Relaxed structures: Fm-3m Pb(111) on P63/mmc V2GaC(0001)

3 cells of Pb(111) on 4 of V2GaC(0001), with [11-2] along [11-20]; the film is strained by −4.2% and −4.2% in the plane and +4.7% along its normal. The learned potential PET-MAD placed the film on the substrate, for up to three pairs of terminations. DFT then relaxed up to 6 Å on each side of the interface, with the rest of the substrate held and the rest of the film rigid, and the same atoms of each slab alone.

The interface (C8Ga8Pb15V16), relaxed in r2SCAN+rVV10:
47
Lattice="5.8241 0 0 -2.912 5.0438 0 0 0 38.4" pbc="T T F"
Ga 0.001 1.687 6.536
Ga 2.913 1.687 6.536
Ga -1.455 4.208 6.536
Ga 1.457 4.208 6.536
V 1.456 0.843 8.621
V 4.368 0.843 8.621
V 0 3.365 8.621
V 2.912 3.365 8.621
C -0.002 0.003 9.722
C 2.91 0.003 9.722
C -1.458 2.525 9.722
C 1.454 2.525 9.722
V -0.001 1.684 10.824
V 2.911 1.684 10.824
V -1.457 4.206 10.824
V 1.455 4.206 10.824
Ga 1.45 0.844 12.905
Ga 4.37 0.848 12.905
Ga -0.008 3.375 12.906
Ga 2.904 3.361 12.908
V -0.008 1.689 14.999
V 2.91 1.685 14.995
V -1.46 4.208 15.002
V 1.451 4.21 14.992
C -0.01 0.031 16.11
C -1.455 2.522 16.138
C 1.482 2.529 16.094
C -0.026 5.024 16.104
V 4.316 0.821 17.168
V 1.456 0.866 17.198
V 0.038 3.326 17.184
V 2.93 3.409 17.162
Pb -0.634 4.401 19.627
Pb -0.448 1.031 19.668
Pb 2.286 2.579 19.666
Pb -0.643 1.27 22.918
Pb 2.25 2.934 22.905
Pb -0.654 4.626 22.894
Pb 1.204 1.301 25.853
Pb -1.708 2.983 25.853
Pb 1.204 4.664 25.853
Pb 3.136 1.298 28.891
Pb 0.224 2.979 28.891
Pb -2.688 4.661 28.891
Pb -0.734 1.31 31.811
Pb 2.178 2.992 31.811
Pb -0.734 4.673 31.811

The strained slab of Fm-3m Pb(111) alone (Pb15), relaxed in r2SCAN+rVV10:
15
Lattice="5.8241 0 0 -2.912 5.0438 0 0 0 25.6" pbc="T T F"
Pb 3.075 1.486 6.942
Pb 0.163 3.167 6.942
Pb -2.749 4.849 6.942
Pb -0.816 1.475 9.776
Pb 2.096 3.156 9.776
Pb -0.816 4.838 9.776
Pb 1.166 1.542 12.794
Pb -1.746 3.223 12.794
Pb 1.166 4.904 12.794
Pb 3.097 1.538 15.832
Pb 0.185 3.22 15.832
Pb -2.727 4.901 15.832
Pb -0.772 1.55 18.752
Pb 2.14 3.232 18.752
Pb -0.772 4.913 18.752
